Relaxed structures from a DFT study of gaseous Au(PMe3); name: (trimethylphosphine)gold

They can include metastable forms and fragments. An ion may have rearranged or come apart. Learned potentials proposed many of the starting structures.

The neutral form of Au(PMe3) (1 Au, 3 C, 9 H and 1 P atoms, doublet), relaxed in ωB97X-D3(BJ):
14
pbc="F F F"
Au -1.7 -2.312 -0.501
C 1.126 -0.797 0.917
P -0.343 -0.467 -0.102
C -1.153 0.91 0.765
C 0.347 0.322 -1.588
H 1.725 0.114 1.072
H 0.807 -1.194 1.891
H 1.744 -1.561 0.423
H -2.013 1.253 0.172
H -1.528 0.555 1.735
H -0.461 1.752 0.926
H 0.979 1.188 -1.331
H -0.477 0.651 -2.238
H 0.946 -0.415 -2.143

The cation of Au(PMe3) (1 Au, 3 C, 9 H and 1 P atoms, charge +1, singlet), relaxed in ωB97X-D3(BJ):
14
pbc="F F F"
Au -1.584 -2.169 -0.464
C 1.143 -0.825 0.925
P -0.281 -0.384 -0.082
C -1.187 0.906 0.783
C 0.332 0.313 -1.623
H 1.758 0.073 1.092
H 0.808 -1.223 1.892
H 1.744 -1.587 0.41
H -2.047 1.228 0.179
H -1.547 0.527 1.749
H -0.518 1.765 0.953
H 0.966 1.185 -1.397
H -0.512 0.629 -2.253
H 0.924 -0.438 -2.164

The anion of Au(PMe3) (1 Au, 3 C, 9 H and 1 P atoms, charge -1, singlet), relaxed in ωB97X-D3(BJ):
14
pbc="F F F"
Au 0.177 0.901 3.186
C 1.074 -1.248 -0.025
P -0.065 -0.321 -1.132
C -1.594 -0.394 -0.113
C 0.471 1.393 -0.741
H 1.037 -0.845 1.003
H 0.789 -2.313 -0.011
H 2.103 -1.175 -0.411
H -2.365 0.255 -0.559
H -1.981 -1.425 -0.103
H -1.392 -0.067 0.922
H 0.488 1.56 0.351
H -0.22 2.112 -1.211
H 1.478 1.568 -1.154
